Relaxed structures from a DFT study of antisite disorder in TiSi2 (Cmcm); long-range order parameter 0.75, where 1 is ordered and 0 random

They can include metastable forms, forms that only their symmetry keeps from distorting, and reference structures, such as a clean host or a free molecule. Many lattices were held, and may come from another functional. Learned potentials proposed many of the starting structures, and made any amorphous part.

A periodic cell (132 Si and 66 Ti atoms), relaxed in PBEsol with the lattice free:
198
Lattice="1.8595 -6.5024 -10.8502 14.4359 -0.0517 3.5777 0.0119 -13.1175 7.31" pbc="T T T"
Si 7.506 -7.234 -8.355
Si 3.297 -7.68 -8.084
Ti 1.809 -5.184 -8.118
Ti 5.525 -7.532 -6.88
Ti 12.759 -7.845 -6.564
Ti 16.206 -7.843 -6.49
Ti 9.227 -7.718 -6.525
Ti 3.663 -9.879 -6.375
Ti 7.233 -9.63 -6.444
Si 10.958 -5.748 -6.381
Si 5.513 -11.808 -6.276
Si 3.391 -6.032 -6.256
Si 1.896 -12.318 -6.191
Si 10.991 -9.872 -6.235
Ti 1.573 -7.972 -6.226
Si 7.37 -5.62 -6.238
Si 3.927 -7.833 -4.699
Si 7.13 -7.619 -4.719
Si 16.156 -9.909 -4.584
Si 11.097 -7.681 -4.603
Si 14.353 -7.436 -4.596
Ti 5.162 -5.358 -4.607
Ti 12.722 -5.283 -4.552
Si 9.113 -13.869 -4.521
Si 1.882 -9.981 -4.491
Ti 5.598 -9.79 -4.453
Ti 1.751 -5.138 -4.524
Si 3.607 -3.223 -4.535
Si 3.684 -16.242 -4.434
Ti 1.853 -14.312 -4.446
Si 5.43 -13.729 -4.401
Ti 10.789 -11.835 -4.418
Ti 13.043 -9.913 -4.448
Ti 9.04 -9.46 -4.355
Ti 9.294 -5.521 -4.403
Ti 3.594 -11.864 -4.311
Ti 7.363 -11.86 -4.295
Si 14.474 -12.211 -4.25
Si 2.022 -7.969 -3.007
Si 9.214 -16.418 -2.906
Si 7.121 -5.692 -2.9
Ti 14.407 -14.355 -2.792
Si 5.376 -3.367 -2.78
Si 9.146 -3.342 -2.847
Si 5.47 -16.377 -2.657
Ti 7.248 -14.411 -2.651
Si 8.883 -7.471 -2.699
Si 11.057 -6.088 -2.728
Si 3.535 -5.9 -2.73
Si 14.439 -5.892 -2.734
Si 1.807 -3.182 -2.693
Si 3.653 -18.85 -2.581
Si 1.826 -16.304 -2.606
Ti 10.94 -14.41 -2.623
Si 1.856 -12.464 -2.614
Si 12.645 -12.221 -2.625
Si 5.472 -12.062 -2.569
Si 10.963 -9.96 -2.599
Si 3.775 -9.889 -2.632
Ti 3.723 -14.389 -2.491
Si 9.109 -12.354 -2.545
Si 7.264 -9.89 -2.489
Ti 12.76 -8.004 -2.524
Ti 5.446 -7.838 -2.526
Si 14.414 -10.077 -2.403
Si 9.492 -5.033 -1.138
Ti 9.21 -18.367 -1.014
Si 7.393 -16.41 -0.99
Si 10.732 -7.805 -0.964
Ti 12.679 -5.225 -0.95
Si 7.251 -3.429 -1.003
Si 3.669 -3.25 -0.971
Si 11.005 -3.173 -0.993
Si 14.383 -3.214 -0.957
Ti 12.769 -18.285 -0.854
Si 14.441 -16.276 -0.88
Si 5.483 -13.828 -0.876
Si 7.307 -7.399 -0.877
Ti 5.433 -5.269 -0.897
Ti 1.82 -5.133 -0.894
Si 1.809 -0.781 -0.881
Si 10.886 -16.354 -0.845
Si 3.561 -16.303 -0.797
Si 9.097 -14.087 -0.79
Si 12.72 -13.886 -0.82
Si 1.884 -9.619 -0.832
Si 3.613 -7.453 -0.849
Si 14.461 -7.398 -0.767
Si 1.831 -13.867 -0.749
Ti 7.335 -11.867 -0.736
Ti 10.806 -11.895 -0.673
Ti 14.481 -11.891 -0.654
Ti 3.582 -11.719 -0.736
Si 12.609 -9.964 -0.717
Si 5.486 -9.851 -0.732
Si 9.099 -9.923 -0.74
Si 5.093 -18.254 -0.508
Si 5.022 -1.088 -0.474
Si 1.696 -7.405 0.576
Ti 7.387 -1.319 0.695
Si 10.754 -5.98 0.78
Si 7.371 -5.731 0.813
Si 14.471 -5.651 0.842
Si 1.804 -3.163 0.814
Si 12.642 -3.248 0.833
Ti 10.862 -1.311 0.814
Si 14.515 -18.872 0.947
Ti 9.008 -16.643 0.946
Si 12.699 -16.395 0.938
Ti 7.139 -14.459 0.89
Ti 3.734 -14.376 0.889
Ti 12.594 -7.915 0.897
Si 3.701 -5.678 0.87
Si 9.052 -3.374 0.856
Si 5.575 -3.299 0.854
Si 5.388 -16.36 1.05
Si 1.786 -16.332 0.959
Ti 10.966 -14.45 1.011
Si 5.471 -12.364 1.028
Si 12.645 -12.282 1.044
Si 3.646 -9.775 1.019
Si 14.444 -9.813 0.969
Ti 9.036 -7.965 1.001
Ti 5.469 -7.849 0.964
Ti 14.401 -14.408 1.108
Si 1.858 -12.422 1.125
Si 7.26 -9.885 1.056
Si 10.844 -9.906 1.063
Si 8.986 -12.496 1.194
Si 3.471 -1.169 1.39
Ti 1.726 -5.272 2.431
Ti 12.649 -5.269 2.43
Si 9.115 -0.701 2.537
Si 14.404 -7.313 2.584
Ti 9.024 -5.301 2.648
Ti 5.554 -5.238 2.595
Si 3.585 -3.409 2.618
Si 10.823 -3.356 2.592
Si 14.438 -3.254 2.586
Si 12.635 -0.693 2.581
Si 10.924 -16.485 2.713
Si 8.973 -14.563 2.666
Si 0.231 -7.491 2.653
Si 3.581 -7.213 2.708
Si 7.324 -3.221 2.687
Ti 7.262 -16.665 2.754
Si 14.468 -16.403 2.752
Ti 1.822 -14.4 2.784
Si 5.453 -14.104 2.838
Si 12.642 -13.843 2.809
Ti 3.666 -11.749 2.842
Ti 14.598 -11.701 2.765
Si 12.717 -9.774 2.776
Si 1.864 -9.701 2.803
Si 5.235 -9.549 2.845
Si 7.215 -7.255 2.835
Si 10.865 -7.309 2.844
Ti 10.848 -11.693 2.914
Si 6.585 -11.451 2.966
Si 9.092 -9.651 2.965
Si 8.61 -12.362 3.915
Si 12.678 -3.318 4.303
Si 12.697 -16.433 4.516
Ti 10.921 -14.484 4.497
Ti 14.352 -14.387 4.497
Si 1.821 -12.462 4.523
Ti 1.923 -7.73 4.525
Si 9.001 -7.139 4.511
Si 14.113 -5.594 4.49
Ti 7.269 -14.585 4.632
Si 12.804 -12.095 4.552
Si 14.519 -9.758 4.601
Si 11.049 -9.573 4.551
Si 7.145 -9.36 4.614
Ti 12.731 -7.795 4.638
Ti 5.25 -7.705 4.612
Ti 11.073 -5.349 4.572
Si 7.133 -5.104 4.596
Ti 3.679 -14.396 4.703
Si 3.564 -9.781 4.655
Si 5.411 -12.498 4.789
Si 10.637 -12.227 5.645
Ti 9.093 -10.307 5.878
Si 7.452 -12.349 6.081
Si 9.166 -14.174 6.266
Si 12.676 -13.757 6.335
Si 10.67 -7.556 6.251
Ti 3.532 -11.762 6.411
Ti 0.039 -11.716 6.393
Ti 14.523 -11.733 6.417
Si 12.676 -9.879 6.443
Si 5.35 -9.807 6.381
Si 5.749 -12.091 7.859
Si 9.241 -12.125 7.948
Si 12.567 -12.13 8.102
Si 10.751 -9.932 8.081
Ti 14.359 -14.377 8.205
Si 14.478 -9.773 8.154

A periodic cell (132 Si and 66 Ti atoms), relaxed in PBEsol with the lattice free:
198
Lattice="-8.9928 6.5643 7.2607 3.5515 13.0938 -3.6487 -10.8289 0.0402 -10.9742" pbc="T T T"
Ti -7.336 11.812 -13.717
Si -5.46 12.588 -12.113
Ti -9.102 7.828 -11.979
Si -7.295 9.792 -12.013
Si -9.098 12.07 -11.833
Si -10.112 14.167 -10.989
Ti -7.076 11.748 -10.282
Ti -3.672 11.789 -10.231
Ti -12.517 14.549 -10.222
Ti -9.155 5.201 -10.143
Si -10.847 7.482 -10.091
Ti -8.957 9.732 -10.089
Si -5.409 9.759 -10.084
Ti -10.987 11.765 -10.125
Si -10.991 3.228 -10.035
Si -7.302 7.454 -9.995
Si -5.57 13.747 -10.035
Si -8.238 14.036 -9.433
Si -8.887 11.869 -8.478
Ti -7.013 5.382 -8.406
Si -10.892 9.727 -8.362
Si -12.688 12.59 -8.436
Ti -10.659 14.395 -8.36
Si -12.692 3.296 -8.275
Si -10.881 5.789 -8.29
Ti -12.685 7.844 -8.295
Si -14.463 9.889 -8.303
Si -3.698 9.897 -8.265
Si -5.4 11.85 -8.265
Si -1.942 12.579 -8.291
Ti -11.015 1.29 -8.175
Si -9.047 3.329 -8.226
Ti -9.135 7.723 -8.174
Ti -5.269 7.834 -8.214
Ti -7.139 9.724 -8.24
Si -12.626 16.436 -8.235
Ti -14.481 14.454 -8.07
Si -7.087 14.419 -7.464
Si -0.54 11.266 -6.763
Ti -10.902 11.729 -6.837
Si -12.661 9.819 -6.557
Si -10.85 3.306 -6.495
Si -7.19 3.438 -6.541
Ti -12.651 5.218 -6.468
Si -7.218 7.288 -6.515
Si -9.034 9.861 -6.533
Si -5.079 13.711 -6.526
Si -12.226 13.971 -6.47
Si -14.473 16.518 -6.481
Si -14.471 3.439 -6.435
Ti -9.1 5.307 -6.375
Si -14.355 7.35 -6.449
Si -10.896 7.395 -6.429
Si -16.149 9.827 -6.438
Ti -14.372 11.843 -6.437
Ti -7.152 11.793 -6.402
Si -9.192 13.551 -6.443
Si -16.329 13.961 -6.445
Si -1.943 14.08 -6.427
Si -10.842 16.223 -6.433
Ti -12.618 18.335 -6.41
Si -2.044 9.493 -6.311
Si -5.397 9.765 -6.339
Ti -3.546 11.69 -6.32
Ti -5.492 5.28 -6.2
Si -3.685 7.145 -6.207
Si -14.16 14.341 -5.133
Si -7.603 1.621 -4.891
Ti -7.348 14.342 -4.853
Si -12.116 12.294 -4.757
Si -14.525 5.631 -4.706
Si -10.884 9.878 -4.695
Si -5.498 16.219 -4.663
Si -12.633 3.326 -4.646
Si -9.162 3.436 -4.618
Si -10.867 5.812 -4.61
Ti -16.006 7.871 -4.633
Ti -12.598 7.929 -4.647
Ti -9.052 7.921 -4.606
Si -18.045 9.866 -4.631
Si -14.347 9.915 -4.639
Si -7.233 9.876 -4.628
Ti -9.23 11.822 -4.591
Si 1.6 12.156 -4.584
Si -1.734 12.337 -4.612
Si -16.323 12.4 -4.617
Si -12.583 16.335 -4.586
Si -9.051 16.49 -4.584
Si -5.444 3.33 -4.507
Ti -3.506 5.172 -4.494
Si -7.306 5.852 -4.526
Si -18.068 6.084 -4.489
Ti -5.474 7.844 -4.515
Si -3.658 9.8 -4.497
Si -0.129 9.85 -4.515
Si -5.394 12.464 -4.509
Ti -3.56 14.413 -4.547
Ti -1.848 7.805 -4.433
Si -10.295 14.303 -4.247
Ti -14.149 12.201 -3.344
Si -12.552 14.241 -3.049
Ti -12.696 5.236 -2.861
Ti -18.085 8.053 -2.881
Si -3.672 7.146 -2.778
Si -14.369 7.415 -2.769
Si -10.84 7.375 -2.803
Si -5.41 9.828 -2.758
Si -16.178 9.927 -2.847
Si -12.519 9.919 -2.845
Si -9.041 9.889 -2.796
Ti -7.107 11.786 -2.785
Ti -3.607 11.814 -2.773
Ti -5.593 14.394 -2.758
Si -7.196 3.211 -2.717
Si -3.635 3.314 -2.654
Si -10.872 3.407 -2.735
Ti -9.041 5.231 -2.75
Ti -5.541 5.245 -2.65
Si -0.055 7.25 -2.733
Si -7.251 7.422 -2.734
Si -1.891 9.787 -2.675
Si 1.689 9.796 -2.744
Ti -0.136 11.731 -2.71
Si -8.651 13.742 -2.676
Si -1.75 13.973 -2.67
Si -7.373 16.22 -2.72
Si -3.698 16.396 -2.726
Si -10.43 17.137 -2.716
Si 1.547 13.73 -2.649
Ti -1.774 5.229 -2.517
Ti -10.92 11.949 -2.495
Ti -14.34 9.804 -1.082
Si -7.204 9.853 -1.093
Si -13.133 12.079 -1.053
Si -11.071 5.777 -0.951
Ti -16.224 7.931 -0.982
Ti -9.046 7.893 -1.018
Si -5.432 12.477 -0.966
Si -11.367 14.096 -0.957
Ti -3.677 14.471 -0.958
Si -9.434 15.735 -1.027
Ti -3.629 1.297 -0.92
Si -1.871 3.239 -0.879
Si -5.429 3.31 -0.907
Si -3.67 5.728 -0.866
Si -14.338 5.848 -0.931
Si -7.239 5.834 -0.862
Ti -1.891 7.823 -0.927
Ti -12.529 7.858 -0.916
Ti -5.409 7.856 -0.932
Si -3.672 9.849 -0.927
Si -0.067 9.766 -0.902
Si -10.708 9.904 -0.908
Si -1.889 12.463 -0.88
Ti -0.319 1.184 -0.845
Si -0.059 5.735 -0.843
Si -8.799 12.143 -0.797
Si -5.495 16.429 -0.85
Ti -7.253 14.424 -0.588
Si -9.225 5.176 0.346
Ti -10.896 11.956 0.56
Si -12.633 9.963 0.826
Si -3.666 3.178 0.895
Ti -5.431 5.212 0.916
Ti -1.871 5.177 0.923
Si -3.637 7.334 0.901
Si -7.242 7.531 0.909
Si -14.491 7.778 0.86
Si -10.716 8.039 0.883
Si -1.906 9.799 0.854
Si -5.587 9.876 0.89
Ti -8.632 10.186 0.924
Ti -3.683 11.802 0.866
Si -9.236 14.004 0.881
Si -3.682 16.375 0.942
Si -7.141 12.298 1.009
Si -5.281 14.084 1.002
Si -7.297 16.513 0.985
Ti -5.42 18.359 0.953
Si -12.418 5.925 1.159
Si -10.483 5.621 2.495
Si -10.626 10.029 2.628
Si -9.185 12.206 2.649
Si -5.409 3.329 2.658
Si -7.343 5.945 2.684
Ti -5.307 7.841 2.702
Ti -9.119 7.918 2.717
Ti -12.611 8.05 2.692
Si -5.422 12.284 2.749
Ti -7.287 14.411 2.706
Si -5.457 16.383 2.729
Si -3.697 5.684 2.761
Si -7.162 9.733 2.857
Si -5.769 5.697 4.524
Si -10.926 7.171 4.467
Si -9.136 9.733 4.614
Ti -7.271 11.71 4.576
Ti -7.259 7.868 4.673

A periodic cell (132 Si and 66 Ti atoms), relaxed in PBEsol with the lattice free:
198
Lattice="10.8596 -0.0156 7.1941 -3.5792 -13.2414 3.5685 9.0691 -6.6784 -10.804" pbc="T T T"
Si 9.232 -8.246 -9.299
Ti 8.662 -10.581 -8.318
Si 7.148 -7.453 -8.171
Si 10.97 -7.167 -8.221
Si 7.288 -12.718 -8.139
Si 5.837 -18.549 -7.428
Si 10.71 -10.01 -6.53
Ti 8.991 -8.029 -6.534
Ti 12.75 -8.03 -6.526
Si 9.026 -12.533 -6.392
Ti 5.461 -7.997 -6.293
Si 7.262 -5.863 -6.329
Si 5.447 -16.493 -6.178
Si 9.039 -16.516 -6.169
Si 5.439 -12.45 -6.248
Si 7.274 -10.009 -6.241
Si 10.846 -6.058 -6.181
Ti 7.151 -14.554 -6.124
Ti 10.804 -14.514 -6.011
Ti 14.352 -11.971 -4.552
Si 12.722 -9.938 -4.635
Ti 10.89 -8.087 -4.579
Si 7.363 -7.451 -4.568
Si 14.416 -7.498 -4.574
Ti 5.465 -18.525 -4.502
Si 3.668 -16.557 -4.452
Ti 7.278 -11.925 -4.455
Ti 10.843 -11.874 -4.469
Si 5.472 -9.986 -4.498
Si 9.023 -9.904 -4.495
Ti 5.41 -5.366 -4.51
Ti 9.056 -5.313 -4.514
Ti 12.738 -5.345 -4.536
Ti 9.001 -18.455 -4.443
Si 10.827 -16.574 -4.406
Si 7.226 -16.536 -4.399
Si 5.356 -14.051 -4.404
Si 9.009 -13.993 -4.398
Si 12.701 -14.036 -4.427
Ti 3.626 -11.878 -4.4
Si 18.078 -9.797 -2.995
Si 10.901 -19.272 -2.881
Ti 5.57 -7.911 -2.896
Si 10.915 -6.023 -2.86
Si 14.435 -10.016 -2.794
Si 3.613 -9.786 -2.801
Ti 16.214 -8.04 -2.816
Si 18.116 -5.919 -2.789
Si 2.007 -16.737 -2.656
Si 12.711 -16.588 -2.708
Ti 10.884 -14.589 -2.657
Ti 14.497 -14.644 -2.704
Si 16.293 -12.523 -2.738
Si 9.081 -12.403 -2.678
Si 12.723 -12.326 -2.687
Si 7.321 -9.954 -2.715
Si 10.884 -9.9 -2.68
Si 3.561 -6.018 -2.712
Si 14.524 -5.929 -2.744
Si 7.274 -5.804 -2.718
Si 5.298 -3.376 -2.714
Si 5.45 -16.556 -2.62
Si 9.033 -16.535 -2.627
Ti 3.538 -14.562 -2.623
Ti 7.23 -14.556 -2.643
Si 5.503 -12.441 -2.62
Si 1.829 -12.148 -2.554
Ti 12.784 -8.011 -2.639
Ti 9.018 -7.939 -2.631
Ti 12.668 -18.632 -1.002
Si 10.934 -16.658 -0.995
Si 14.539 -16.734 -0.957
Ti 10.906 -11.85 -0.966
Ti 5.443 -9.989 -1.011
Si 16.684 -9.898 -0.981
Ti 3.651 -7.922 -0.964
Si 7.182 -7.538 -0.96
Ti 1.754 -5.41 -0.98
Ti 5.307 -5.418 -0.969
Ti 9.152 -5.421 -0.991
Ti 12.785 -5.341 -0.97
Si 7.093 -3.665 -1.004
Si 16.187 -14.226 -0.866
Si 9.186 -14.035 -0.905
Si 12.786 -13.877 -0.922
Ti 3.76 -12.045 -0.857
Ti 7.364 -11.96 -0.876
Si 14.999 -11.629 -0.923
Ti 1.878 -10.102 -0.894
Si 12.692 -9.968 -0.929
Si 9.081 -9.918 -0.913
Si 10.932 -7.476 -0.939
Si 14.544 -7.527 -0.905
Ti 16.3 -5.36 -0.889
Si 3.511 -3.42 -0.944
Si 3.705 -16.571 -0.767
Si 7.249 -16.597 -0.818
Si 5.466 -14.086 -0.709
Si 1.752 -13.655 -0.671
Si 1.377 -1.046 -0.588
Si 9.262 -3.41 0.598
Si 13.037 -12.124 0.654
Si 9.228 -16.524 0.834
Si 11.464 -14.924 0.781
Ti 7.515 -14.558 0.85
Si 10.858 -9.995 0.846
Si 7.278 -9.934 0.846
Si -0.091 -9.846 0.775
Si 3.712 -9.741 0.845
Ti 1.683 -8.007 0.794
Ti 9.086 -7.934 0.816
Si 3.571 -6.15 0.841
Si 7.246 -5.758 0.802
Si 10.975 -5.775 0.773
Si 5.238 -3.437 0.827
Si 12.735 -3.257 0.839
Si 12.88 -16.817 0.869
Ti -0.127 -14.646 0.877
Si 9.207 -12.546 0.939
Si 14.52 -9.943 0.937
Ti 12.693 -8.047 0.861
Ti 5.643 -7.899 0.916
Si 14.506 -5.912 0.862
Si 1.761 -3.507 0.886
Ti 3.531 -1.454 0.892
Ti 14.443 -14.668 0.952
Ti 3.443 -14.589 0.982
Si 5.461 -12.018 0.962
Si -0.004 -6.061 0.993
Ti 5.52 -16.27 1.217
Si 2.583 -12.028 1.408
Si 0.118 -12.079 1.777
Ti 7.366 -3.103 2.23
Si 5.628 -13.931 2.47
Ti 9.205 -5.295 2.451
Si 5.658 -1.155 2.525
Si 7.578 -16.562 2.585
Si 1.624 -14.016 2.644
Si 14.474 -7.536 2.646
Si 10.841 -7.382 2.566
Ti 5.269 -5.36 2.552
Ti 12.706 -5.327 2.61
Si 10.899 -3.348 2.614
Si 11.035 -16.651 2.688
Ti 9.953 -14.275 2.701
Si 12.598 -13.736 2.674
Ti 7.281 -11.883 2.702
Si 12.644 -10.007 2.656
Si 8.964 -9.851 2.651
Si 5.505 -9.821 2.711
Si 7.359 -7.201 2.684
Ti 1.868 -5.467 2.663
Si 3.523 -3.397 2.65
Si 14.476 -3.38 2.691
Si -1.871 -9.821 2.758
Si 1.796 -9.809 2.796
Ti -0.007 -8.031 2.778
Ti 3.655 -7.93 2.793
Si 10.576 -11.75 2.963
Si 3.427 -11.602 3.563
Si 3.754 -14.8 3.76
Si -0.922 -12.193 3.955
Ti 12.521 -7.99 4.313
Si 5.55 -7.222 4.307
Si 5.435 -3.376 4.281
Si 9.053 -3.385 4.338
Ti 9.04 -7.935 4.429
Si 10.805 -5.858 4.427
Ti 7.29 -5.234 4.4
Si 12.643 -3.425 4.414
Ti 7.28 -14.629 4.46
Si 8.924 -12.651 4.477
Si 5.461 -12.547 4.452
Si 7.214 -9.881 4.492
Si 3.495 -5.887 4.482
Ti 7.204 -1.39 4.528
Ti 10.784 -1.442 4.453
Si 1.611 -12.622 4.634
Si 10.77 -9.884 4.594
Si 11.527 -14.764 4.653
Si 3.663 -9.568 4.752
Si 7.165 -7.29 6.13
Si 10.909 -3.405 6.144
Si 5.304 -14.133 6.225
Si 10.832 -7.542 6.217
Si 9.028 -14.105 6.286
Ti 7.177 -11.913 6.252
Ti 10.602 -11.939 6.273
Ti 3.636 -11.838 6.265
Si 8.932 -9.927 6.265
Si 5.479 -9.847 6.309
Si 7.17 -3.42 6.279
Si 9.131 -0.926 6.324
Ti 9.147 -5.31 6.378
Ti 8.866 -7.996 8.003
Si 5.467 -12.536 8.078
Si 7.224 -10.092 8.117
Si 8.703 -12.566 8.206
